Relaxed structures: WZn on amorphous HfO2

The learned potential PET-MAD made the oxide and the electrode by melting and quenching. DFT then relaxed the atoms toward forces of 0.1 eV/Å.

A periodic stack of oxide and electrode (Hf42O84W39Zn39), relaxed in r2SCAN:
204
Lattice="10.5 0 0 0 10.5 0 0 0 26.5301" pbc="T T T"
Hf 3.93 5.873 0.096
O 8.902 3.225 0.161
Hf 5.468 0.304 0.392
O 1.256 2.319 0.827
O 6.978 9.33 0.904
Hf 6.928 7.198 0.999
O 0.117 7.868 1.098
O 9.02 0.892 1.502
O 0.649 4.812 1.516
O 5.555 5.83 1.516
O 3.417 4.388 1.585
O 3.129 6.983 1.609
O 1.826 9.967 1.698
O 4.619 9.637 1.874
Hf 10.314 9.767 1.873
O 6.03 1.279 2.172
O 8.531 6.563 2.229
Hf 1.943 3.355 2.463
Hf 10.486 6.366 2.517
Hf 3.066 8.753 2.718
O 6.526 7.769 2.955
Hf 6.717 9.763 3.035
Hf 4.286 5.524 3.06
O 8.85 9.029 3.178
Hf 9.057 2.004 3.251
O 2.934 1.806 3.374
O 0.032 0.44 3.548
O 1.18 7.702 3.534
O 0.277 3.155 3.616
Hf 4.93 1.854 3.727
O 5.247 3.908 3.841
O 2.543 4.768 4.043
O 7.836 0.731 4.111
O 4.163 7.312 4.052
O 8.011 3.5 4.184
O 9.67 5.735 4.328
Hf 8.102 7.239 4.258
O 5.221 10.444 4.387
O 2.455 9.679 4.547
Hf 1.44 1.028 4.901
O 7.218 9.002 5.142
O 6.633 6.173 5.253
Hf 9.115 10.118 5.349
O 9.908 1.841 5.443
Hf 9.655 3.919 5.423
O 9.695 8.107 5.489
Hf 1.248 8.243 5.466
O 5.768 2.067 5.628
Hf 6.429 4.022 5.66
O 2.427 2.548 5.854
Hf 4.735 7.129 5.976
Hf 2.535 4.61 6.076
O 0.599 10.117 6.139
O 2.614 6.862 6.155
Hf 6.081 0.01 6.293
O 4.563 4.996 6.266
O 0.616 4.745 6.548
O 8.167 3.874 6.792
O 8 0.181 6.917
O 5.029 8.858 6.866
Zn 3.263 1.776 7.472
Zn 7.251 6.589 7.899
W 5.056 4.985 8.34
Zn 0.762 4.209 8.423
Zn 8.724 0.844 8.658
Zn 0.999 1.477 8.706
W 7.274 3.856 8.695
Zn 5.031 7.862 8.811
W 5.3 2.147 8.968
Zn 2.536 8.454 9.324
Zn 0.283 9.633 9.26
Zn 9.2 5.475 9.423
W 3.021 3.378 9.617
Zn 8.616 8.179 9.566
Zn 0.693 7.031 9.689
Zn 5.889 10.171 9.783
W 3.216 0.486 9.979
W 9.865 2.793 10.145
W 3.467 6.028 10.133
W 6.639 6.211 10.394
Zn 7.399 1.867 10.613
W 0.784 4.746 10.988
W 5.636 4.107 11.111
W 4.281 8.577 11.32
Zn 9.367 10.023 11.422
W 1.431 1.658 11.456
W 4.735 1.719 11.545
Zn 1.575 9.318 11.629
W 8.356 4.397 11.79
W 9.353 6.773 11.756
Zn 7.11 8.345 11.764
Zn 3.184 4.295 12.067
W 1.891 6.696 12.257
Zn 6.487 0.077 12.386
Zn 9.339 1.979 12.572
W 4.854 6.431 12.634
Zn 6.99 2.373 13.052
Zn 3.233 10.465 13.218
Zn 3.04 2.464 13.425
W 0.404 0.188 13.637
Zn 0.076 5.4 13.748
W 0.093 8.062 13.679
Zn 0.737 2.967 13.818
W 7.493 6.448 13.802
Zn 8.336 9.642 13.857
W 5.582 4.27 13.952
Zn 3.055 8.096 14.026
W 5.67 8.727 13.981
W 2.824 5.162 14.518
W 5.04 1.405 14.61
W 8.609 3.892 14.575
W 9.461 1.482 15.397
W 4.747 6.657 15.569
W 1.63 9.747 15.625
W 2.488 1.723 15.76
W 1.218 7.046 15.773
W 4.213 9.799 15.859
W 6.916 2.565 16.035
W 9.138 6.22 16.033
W 7.019 7.951 16.03
W 6.953 0.039 16.056
W 0.944 4.191 16.107
Zn 9.476 9.129 16.104
W 4.239 3.631 16.311
W 6.682 5.069 16.453
Zn 9.064 3.783 17.242
Zn 0.516 1.025 17.522
W 5.003 1.468 17.535
Zn 2.804 5.543 17.451
Zn 3.157 8.011 17.557
Zn 8.549 1.058 17.884
Zn 0.784 8.715 18.03
Zn 2.75 0.049 18.05
Zn 2.352 2.825 18.061
Zn 0.326 6.024 18.121
Zn 5.577 9.192 18.067
Zn 5.192 6.396 18.338
Zn 7.929 6.556 18.32
O 5.59 1.77 19.48
O 8.527 0.391 19.759
Hf 4.322 3.333 19.817
O 6.048 9.223 19.994
O 0.293 5.41 20.067
O 7.92 6.913 20.237
O 5.179 6.784 20.371
Hf 1.388 3.755 20.499
O 3.094 4.889 20.461
Hf 10.35 0.283 20.604
Hf 6.7 0.504 20.575
O 0.034 2.274 20.92
O 3.133 2.341 21.084
O 1.802 10.284 21.166
O 5.574 4.256 21.259
Hf 9.459 6.233 21.289
Hf 6.545 7.879 21.415
O 10.115 8.69 21.37
O 7.465 1.841 21.939
O 8.848 4.383 21.915
Hf 4.225 5.831 21.86
O 5.204 0.605 22.149
Hf 1.551 8.463 22.149
Hf 3.251 0.72 22.284
O 2.462 6.687 22.331
O 7.324 9.695 22.305
Hf 7.013 3.686 22.46
O 9.886 0.551 22.61
O 1.215 3.813 22.562
O 8.163 7.245 22.81
O 3.271 9.246 22.935
Hf 10.018 2.629 23.005
O 0.08 6.502 22.966
O 5.217 7.363 22.967
Hf 9.146 9.142 23.319
O 3.676 4.627 23.467
Hf 6.672 0.81 23.754
Hf 1.648 5.395 23.84
O 0.721 8.991 23.825
O 5.692 2.686 23.872
O 7.227 4.938 24.011
O 2.749 1.488 24.072
O 8.226 2.491 24.179
O 10.069 4.322 24.352
Hf 8.947 6.137 24.492
Hf 4.237 8.404 24.553
O 8.259 10.387 24.653
Hf 3.922 3.096 24.807
O 5.386 10.075 24.898
O 0.25 1.954 25.021
O 2.775 6.907 25.098
O 9.306 8.021 25.075
O 2.29 4.189 25.526
O 0.419 6.091 25.584
Hf 7.127 3.797 25.669
Hf 0.854 8.123 25.743
O 2.634 9.401 25.667
Hf 1.926 0.78 26.008
Hf 9.006 1.204 26
O 6.844 1.601 26.043
O 5.145 4.219 25.99
O 5.262 7.343 26.015
Hf 0.312 3.894 26.245
O 7.863 5.751 26.237
O 0.066 10.197 26.321
O 3.838 1.511 26.405

A periodic stack of oxide and electrode (Hf42O84W39Zn39), relaxed in r2SCAN:
204
Lattice="10.5 0 0 0 10.5 0 0 0 26.7283" pbc="T T T"
Hf 5.252 3.514 0.197
O 9.12 8.355 0.224
O 6.458 9.114 0.327
Hf 6.778 0.6 0.526
O 4.707 1.448 0.454
O 7.104 2.627 0.671
O 0.826 6.061 0.937
Hf 2.308 7.671 0.876
O 3.582 9.327 1.179
O 8.668 0.421 1.368
O 3.748 3.535 1.547
O 2.159 1.284 1.691
Hf 10.447 1.716 1.807
O 9.527 3.697 1.802
O 5.929 4.579 1.903
O 3.902 6.857 1.938
O 6.747 7.08 1.859
Hf 5.27 8.524 1.979
Hf 9.569 8.994 2.072
O 1.116 8.577 2.233
O 5.798 0.01 2.355
Hf 4.025 1.663 2.487
Hf 7.472 3.441 2.608
O 9.273 6.931 2.632
Hf 10.456 5.318 2.652
Hf 4.099 5.051 2.869
O 0.01 0.18 3.134
O 2.015 5.276 3.242
O 6.015 2.226 3.321
O 8.028 9.072 3.364
O 0.556 2.722 3.621
O 8.495 1.928 3.697
Hf 7.476 7.071 3.812
O 8.11 4.967 3.948
O 3.281 0.435 3.99
Hf 7.096 0.409 4.018
O 3.542 3.118 4.039
Hf 1.658 9.647 3.967
O 5.698 8.292 4.075
O 5.255 5.575 4.413
O 0.289 8.131 4.546
Hf 1.769 3.784 4.848
O 0.183 5.343 4.896
O 2.947 8.254 4.878
Hf 10.04 1.507 5.09
O 5.635 0.307 5.339
O 8.61 0.041 5.488
Hf 1.584 6.854 5.461
O 8.52 7.194 5.585
O 0.68 10.331 5.61
Hf 3.797 1.52 5.738
Hf 4.752 8.918 5.872
O 1.897 2.177 5.956
Hf 8.784 4.984 5.964
O 2.768 5.231 5.955
O 9.532 3.162 6.072
Hf 9.703 8.889 6.189
Hf 4.879 5.16 6.317
O 4.75 3.098 6.539
O 6.894 4.927 6.515
O 3.545 10.316 6.756
O 4.665 7.124 6.862
O 0.761 7.62 7.033
Zn 7.024 8.871 7.957
Zn 5.84 2.655 8.08
Zn 2.406 0.177 8.541
Zn 7.721 0.764 8.496
Zn 10.419 0.821 8.591
Zn 6.984 5.259 8.569
Zn 1.834 7.566 8.704
Zn 5.112 10.325 8.75
W 5.108 7.368 8.941
Zn 8.524 3.222 9.222
Zn 9.11 9.188 9.226
Zn 1.619 2.401 9.501
Zn 9.299 5.516 9.492
Zn 1.251 4.893 9.617
Zn 4.282 3.939 9.725
Zn 0.875 9.48 10.124
W 7.433 7.367 10.156
W 6.269 1.889 10.397
W 3.449 8.951 10.423
W 3.144 6.379 10.629
W 3.784 1.108 10.777
W 9.037 1.239 10.843
W 6.771 9.793 10.847
Zn 6.2 4.928 11.028
W 0.354 6.995 11.04
W 10.365 3.611 11.541
W 2.595 3.576 11.722
W 1.044 1.051 11.813
W 5.359 7.324 11.82
W 9.535 9.415 12.04
Zn 7.782 3.333 12.189
W 8.613 6.098 12.192
W 5.162 2.847 12.61
W 2.464 8.374 12.806
W 4.857 9.821 12.915
W 1.171 5.612 12.988
Zn 3.859 5.586 12.974
W 7.077 0.798 13.05
W 7.289 8.329 13.171
W 3.006 1.246 13.373
W 9.549 1.596 13.473
W 6.501 5.256 13.828
W 10.142 7.662 13.837
Zn 1.231 3.115 13.945
W 9.33 4.39 14.062
W 0.918 9.995 14.464
W 4.878 7.358 14.619
W 3.901 3.764 14.709
W 7.417 2.744 14.949
W 8.814 9.89 14.924
W 2.182 7.245 15.07
W 5.102 1.448 15.174
W 3.558 9.671 15.181
W 7.916 6.988 15.26
W 6.23 9.487 15.576
Zn 10.386 5.92 15.81
W 2.189 1.455 15.876
W 9.961 2.513 15.894
Zn 1.696 4.289 16.173
W 5.976 4.546 16.219
Zn 10.384 8.285 16.547
Zn 3.75 5.743 16.795
Zn 10.369 0.255 17.029
Zn 7.867 0.801 16.991
Zn 6.091 7.173 17.198
Zn 3.777 3.036 17.32
Zn 3.953 8.164 17.322
Zn 1.938 9.481 17.257
Zn 8.076 8.783 17.438
Zn 4.228 0.332 17.494
Zn 8.102 5.75 17.584
Zn 6.011 2.15 17.687
Zn 8.181 3.199 17.728
Zn 1.635 6.744 17.696
Zn 10.32 4.672 17.913
Zn 1.186 2.433 18.065
Zn 5.225 4.848 18.832
Zn 9.909 7.368 18.877
O 8.858 2.614 19.786
O 1.443 2.558 19.987
O 6.735 10.242 20.126
O 5.147 2.466 20.287
Hf 8.335 4.781 20.319
Hf 3.257 1.809 20.404
Hf 7.143 1.646 20.467
O 4.89 5.096 20.76
O 4.665 7.937 20.771
O 0.347 0.293 20.876
O 7.641 6.535 20.864
O 10.277 7.525 20.85
O 3.494 0.021 21.003
O 2.109 5.662 20.973
Hf 10.33 2.202 21.19
O 10.066 4.433 21.206
Hf 5.287 9.706 21.292
O 7.167 3.667 21.432
Hf 3.727 6.5 21.693
Hf 0.308 9.193 21.919
Hf 0.54 5.999 22.037
O 8.587 1.377 22.059
Hf 5.248 3.573 22.109
O 6.008 1.221 22.288
O 3.378 2.622 22.269
O 1.84 7.856 22.43
Hf 7.64 7.327 22.65
O 9.083 8.788 22.905
O 6.211 8.95 22.95
O 0.75 2.482 23.028
O 3.939 4.889 23.143
O 8.953 5.848 23.237
O 6.342 5.973 23.541
Hf 7.436 1.501 23.738
O 1.362 5.202 23.748
O 4.056 7.496 23.674
Hf 2.454 3.448 23.942
O 0.786 9.852 23.864
O 6.301 3.242 23.976
Hf 7.797 4.688 24.446
Hf 2.247 8.331 24.41
O 8.811 2.951 24.456
O 0.307 7.404 24.682
O 8.992 0.446 24.808
Hf 0.061 1.832 24.839
Hf 4.633 5.863 24.842
O 7.661 8.062 24.88
Hf 9.562 9.001 24.948
Hf 5.585 9.053 24.885
O 2.3 1.684 25.034
O 3.699 9.731 25.076
O 6.401 0.432 25.214
O 3.857 4.071 25.529
O 0.706 3.646 25.584
Hf 0.461 5.616 25.671
O 2.621 6.697 25.775
O 6.356 5.103 25.996
O 8.884 5.65 25.982
O 5.356 7.358 26.017
O 1.522 9.108 26.312
Hf 2.541 0.396 26.549
Hf 7.392 7.039 26.647
O 0.421 1.017 26.704

A periodic stack of oxide and electrode (Hf42O84W39Zn39), relaxed in r2SCAN:
204
Lattice="10.5 0 0 0 10.5 0 0 0 26.106" pbc="T T T"
Hf 2.859 10.258 0.095
O 0.998 0.741 0.183
Hf 2.976 7.158 0.177
O 6.102 0.784 0.379
Hf 0.958 4.601 0.471
O 9.543 5.728 0.873
Hf 6.864 9.492 0.866
O 6.901 5.444 1.114
O 7.976 2.448 1.173
O 8.159 7.857 1.151
O 10.276 3.281 1.426
Hf 10.302 7.691 1.4
O 4.768 2.909 1.488
O 1.488 6.365 1.481
O 2.744 8.816 1.483
Hf 10.086 1.224 1.625
O 4.293 6.371 1.63
O 3.525 0.619 1.822
O 10.014 9.68 2.039
O 2.361 3.963 2.055
Hf 8.536 4.326 2.113
O 5.474 8.723 2.148
Hf 6.244 1.716 2.278
O 7.453 0.045 2.49
Hf 6.071 6.81 2.557
O 1.246 1.456 2.795
Hf 3.162 2.343 2.93
Hf 3.104 5.604 3.224
Hf 3.732 9.432 3.208
O 10.105 7.574 3.43
O 7.252 5.424 3.494
O 7.269 2.958 3.552
O 2.805 7.609 3.6
O 9.441 1.174 3.681
O 9.664 4.826 3.736
O 4.978 0.906 3.799
Hf 8.793 9.584 3.779
O 7.539 7.986 3.895
O 4.144 3.89 4.14
O 4.965 6.294 4.219
O 1.596 5.599 4.529
O 2.183 9.831 4.464
Hf 0.837 0.896 4.699
Hf 8.584 6.433 4.697
O 2.552 2.022 4.887
Hf 1.311 7.867 4.928
Hf 6.163 4.567 5.097
O 4.881 9.049 5.149
Hf 8.307 2.274 5.241
O 10.292 9.592 5.159
O 7.551 0.323 5.281
O 10.324 2.544 5.564
Hf 5.591 0.366 5.74
O 8.2 4.309 5.707
Hf 0.276 4.558 5.668
O 5.967 2.613 5.812
O 10.2 6.679 5.921
O 6.876 6.426 6.032
Hf 3.719 3.085 6.214
O 2.815 7.324 6.235
Hf 4.801 7.271 6.311
O 1.923 3.98 6.63
O 4.724 5.009 6.575
O 4.174 1.194 6.991
Zn 9.897 8.17 7.565
Zn 7.633 6.019 7.9
Zn 2.284 6.414 7.988
Zn 1.659 9.722 8.052
Zn 8.437 1.378 8.331
Zn 9.008 3.691 8.265
Zn 7.479 9.465 8.314
Zn 6.586 3.158 8.707
W 2.255 3.731 8.71
W 4.439 4.958 8.754
Zn 10.328 5.625 8.788
Zn 5.051 9.528 8.754
W 3.429 1.418 8.872
Zn 0.593 1.647 8.855
Zn 5.984 7.224 9.331
W 0.874 7.839 9.731
W 9.683 10.072 9.735
W 3.413 7.831 9.848
Zn 6.283 0.927 9.916
W 8.681 7.621 9.869
W 7.36 5.035 10.383
Zn 10.333 3.712 10.49
W 1.597 10.329 10.585
W 4.695 3.117 10.676
W 2.176 5.394 10.796
Zn 4.828 5.88 11.216
W 3.975 0.294 11.312
W 2.137 2.442 11.347
W 7.959 2.613 11.327
Zn 7.776 9.85 11.434
Zn 5.418 8.621 11.483
W 10.283 6.237 11.594
W 10.107 1.259 12.013
W 7.463 6.928 12.128
W 2.573 8.3 12.232
W 10.197 8.777 12.23
W 6.212 1.153 12.735
W 6.068 4.054 12.738
Zn 8.629 4.782 12.962
W 0.507 3.716 13.055
Zn 1.759 0.292 13.176
W 3.333 4.516 13.152
Zn 4.974 6.973 13.407
W 3.883 1.956 13.647
W 1.22 6.127 13.835
W 6.805 9.003 13.758
W 4.21 9.713 13.921
W 9.035 10.381 14.062
W 8.236 2.5 14.174
W 9.223 7.326 14.186
Zn 1.006 8.867 14.575
Zn 7.007 5.63 14.671
W 0.156 1.904 14.918
Zn 3.161 7.656 15.076
W 5.556 3.121 15.22
W 2.402 3.453 15.4
Zn 10.051 4.65 15.442
W 6.182 0.525 15.465
W 4.453 5.426 15.506
Zn 2.374 0.479 15.651
W 5.957 7.909 15.85
W 8.294 9.053 16.21
W 8.339 1.37 16.462
Zn 0.088 10.344 16.538
Zn 1.857 5.788 16.621
Zn 0.038 7.515 16.598
Zn 7.943 4.012 16.731
Zn 8.268 6.476 16.762
Zn 4.198 9.596 16.78
Zn 4.102 1.558 17.038
Zn 1.981 8.829 17.235
Zn 1.237 2.434 17.504
W 3.84 4.106 17.586
Zn 3.855 7.08 17.632
Zn 6.101 5.597 17.734
Zn 6.213 2.574 17.844
Zn 6.48 9.813 17.981
Zn 9.217 9.379 18.582
O 0.944 2.462 19.596
O 0.52 9.801 19.633
O 0.912 6.212 19.689
O 6.443 6.201 19.74
O 3.452 7.589 19.662
O 3.221 3.948 19.777
O 6.721 2.406 20.021
O 5.986 9.315 20.084
O 9.447 4.387 20.201
Hf 4.612 2.546 20.278
Hf 4.195 5.798 20.343
O 8.998 8.172 20.328
Hf 7.536 4.473 20.359
Hf 0.993 4.422 20.455
Hf 0.548 7.926 20.525
O 3.505 0.752 20.714
Hf 0.732 0.918 20.761
Hf 4.062 9.131 20.758
Hf 7.125 7.748 20.889
O 9.339 1.076 21.267
O 5.421 4.363 21.314
Hf 7.454 1.517 21.738
O 2.66 5.448 21.665
O 4.967 7.344 21.747
O 1.983 8.956 21.701
O 7.795 5.913 21.942
O 5.307 1.853 22.216
O 7.699 3.353 22.296
O 0.153 7.246 22.416
O 1.675 1.63 22.512
O 0.501 4.397 22.451
O 7.059 8.593 22.731
O 4.451 9.674 22.749
Hf 3.63 0.951 22.977
Hf 9.544 5.649 23.233
Hf 6.159 4.417 23.314
O 7.428 0.657 23.585
Hf 2.273 5.051 23.607
O 10.249 9.966 23.63
O 4.074 4.019 23.683
Hf 5.192 8.032 23.75
Hf 1.256 8.499 23.678
O 2.855 7.062 24.008
Hf 8.398 9.348 24.096
O 2.228 10.254 24.17
O 5.856 6.162 24.343
Hf 0.707 1.448 24.393
O 8.106 4.886 24.453
O 9.06 7.398 24.458
O 0.543 5.501 24.727
O 9.48 2.203 24.811
O 6.081 3.17 24.95
O 3.834 1.401 25.014
O 1.776 3.13 25.078
O 6.709 8.407 25.204
Hf 7.581 1.795 25.324
O 4.144 8.721 25.458
Hf 4.078 3.283 25.648
Hf 7.61 6.451 25.631
O 2.991 5.122 25.768
O 1.129 8.256 25.76
O 8.466 10.39 25.88

A periodic stack of oxide and electrode (Hf42O84W39Zn39), relaxed in r2SCAN:
204
Lattice="10.5 0 0 0 10.5 0 0 0 26.4538" pbc="T T T"
O 9.543 0.057 0.084
O 9.088 8.03 0.151
O 4.825 0.226 0.279
Hf 3.163 6.986 0.393
Hf 3.144 1.887 0.543
O 1.222 1.167 0.785
Hf 7.376 6.938 0.791
O 8.935 2.61 1.046
O 4.278 5.425 1.035
O 7.215 9.99 1.083
O 9.165 5.777 1.231
O 1.474 6.112 1.352
O 3.122 8.736 1.442
O 5.248 2.7 1.534
Hf 7.077 1.595 1.588
O 6.81 5.082 1.728
O 5.598 7.581 1.718
O 0.652 9.256 1.874
Hf 5.048 9.619 1.939
O 2.812 3.277 2.12
Hf 9.156 9.37 2.07
O 3.324 0.704 2.361
Hf 8.837 4.186 2.364
O 8.05 7.737 2.615
O 8.602 0.537 2.936
Hf 5.253 5.664 2.916
O 0.187 3.541 2.963
Hf 1.786 4.992 3.026
O 5.797 0.715 3.07
O 7.481 2.888 3.102
Hf 2.14 9.768 3.205
Hf 4.183 2.396 3.42
O 3.37 6.22 3.453
O 4.209 9.224 3.854
O 1.016 0.607 4.189
O 5.391 3.969 4.165
O 9.557 8.945 4.225
O 8.332 5.126 4.256
O 0.483 5.771 4.29
O 5.812 6.879 4.453
Hf 7.72 7.573 4.54
Hf 0.656 2.483 4.591
O 2.458 3.626 4.653
O 1.899 8.457 4.84
Hf 8.588 0.307 4.953
O 3.937 1.278 5.035
O 9.185 2.259 5.02
O 7.037 9.375 4.975
Hf 7.23 3.333 5.071
Hf 3.791 7.523 5.12
Hf 5.265 10.422 5.431
O 6.825 1.409 5.599
Hf 9.709 5.299 5.885
Hf 0.184 8.401 5.966
O 8.974 7.209 6.083
O 0.446 3.745 6.224
O 3.657 5.956 6.276
O 4.489 8.807 6.451
O 9.647 10.066 6.537
O 8.081 4.26 6.65
Hf 2.243 4.677 6.62
O 0.907 6.474 6.726
Zn 6.123 1.761 7.983
Zn 1.622 1.658 8.13
Zn 8.45 10.211 8.149
Zn 3.839 0.521 8.158
Zn 3.938 8.322 8.457
Zn 3.644 3.122 8.561
Zn 8.01 3.738 8.581
W 1.274 6.588 8.79
Zn 7.625 7.747 8.803
Zn 1.498 9.403 8.861
Zn 9.994 2.222 9.225
Zn 3.996 5.667 9.256
W 6.138 10.016 9.309
W 1.355 4.155 9.55
Zn 9.437 5.652 9.455
Zn 5.789 3.916 9.568
W 7.664 1.444 10.244
Zn 9.857 10.351 10.194
Zn 4.87 1.696 10.304
Zn 3.782 9.969 10.546
Zn 2.139 1.611 10.596
W 10.464 7.824 10.612
W 5.476 7.896 10.611
W 7.16 5.874 10.759
W 2.677 7.207 10.917
Zn 7.962 8.832 11.012
W 8.688 3.787 11.297
W 3.385 3.886 11.365
W 0.706 5.335 11.737
W 1.499 9.787 11.685
Zn 10.308 1.527 11.903
W 6.195 3.089 12.075
W 6.106 10.433 12.121
W 4.952 5.788 12.172
W 8.923 6.548 12.451
W 3.937 1.291 12.782
W 3.803 8.534 12.828
Zn 8.167 1.474 13.011
W 1.8 2.761 13.049
W 9.556 9.46 13.04
W 6.616 7.831 13.184
W 1.01 7.798 13.375
W 9.773 3.653 13.642
W 2.618 5.783 13.607
W 7.168 4.824 13.742
Zn 4.402 3.81 14.053
W 1.902 10.454 14.153
Zn 6.016 1.843 14.401
W 10.225 5.988 14.637
W 4.898 9.976 14.676
W 4.824 6.749 14.809
W 10.337 1.259 14.872
W 7.838 10.042 14.89
W 8.001 7.274 15.332
Zn 1.592 3.805 15.357
W 3.416 1.606 15.467
Zn 8.079 2.49 15.552
W 2.832 8.532 15.579
W 10.282 8.964 15.649
W 1.798 6.363 16.106
Zn 8.332 4.812 16.243
Zn 5.898 3.369 16.45
W 5.913 8.471 16.422
Zn 3.711 4.554 16.715
Zn 1.442 0.212 16.927
W 6.587 0.58 16.851
Zn 10.216 3.23 16.911
Zn 6.176 5.82 16.938
W 9.156 0.718 17.275
Zn 9.854 6.614 17.25
Zn 3.987 10.125 17.377
Zn 8.321 8.803 17.47
Zn 3.962 7.103 17.61
Zn 2.032 2.503 17.735
Zn 1.407 8.319 17.873
Zn 4.709 1.958 18.182
Zn 1.239 4.857 18.188
Zn 6.066 9.375 18.849
O 9.36 1.123 19.151
O 0.584 8.498 19.673
Hf 7.52 1.717 20.079
O 5.48 1.824 20.118
O 7.723 3.596 20.133
Hf 0.196 10.385 20.146
O 1.462 5.36 20.265
Hf 10.452 6.74 20.515
O 3.591 7.578 20.602
O 8.387 7.041 20.672
O 3.108 3.548 20.839
O 6.11 9.25 20.762
Hf 3.624 5.627 20.879
O 5.561 5.409 21.044
O 8.934 9.912 21.035
O 3.119 0.222 21.109
O 10.449 1.946 21.376
Hf 1.058 3.587 21.406
Hf 7.511 5.172 21.352
Hf 4.173 1.989 21.617
O 9.739 4.908 21.605
Hf 4.228 9.099 21.64
Hf 7.599 8.516 21.939
O 0.707 10.201 22.097
O 7.673 1.387 22.154
O 0.623 7.366 22.156
Hf 9.546 0.665 22.833
O 3.053 5.75 22.782
O 2.464 2.288 22.933
O 7.34 6.701 22.928
O 5.253 2.87 23
O 7.667 4.139 23.139
O 4.363 0.348 23.194
O 5.613 8.532 23.157
O 2.807 8.758 23.193
Hf 2.206 0.294 23.315
O 0.977 4.198 23.298
O 8.617 9.421 23.572
Hf 1.757 7.087 23.713
Hf 9.572 4.639 23.766
Hf 6.917 2.323 23.885
O 9.177 2.252 24.224
O 10.163 6.46 24.328
Hf 5.84 6.728 24.316
Hf 2.918 3.991 24.361
O 0.466 0.465 24.517
O 6.641 0.354 24.711
O 4.745 5.086 24.686
Hf 4.811 9.793 24.872
O 2.148 5.682 25.313
O 4.183 7.767 25.287
O 2.812 10.492 25.331
Hf 8.032 9.615 25.507
O 4.171 2.908 25.596
O 6.618 8.213 25.615
O 1.752 2.917 25.68
O 10.055 4.313 25.723
O 6.953 5.693 25.691
O 1.368 7.961 25.718
O 6.896 2.721 25.913
Hf 10.322 2.253 26.018
Hf 0.057 6.258 26.316
Hf 1.057 9.896 26.321
Hf 5.602 4.174 26.402
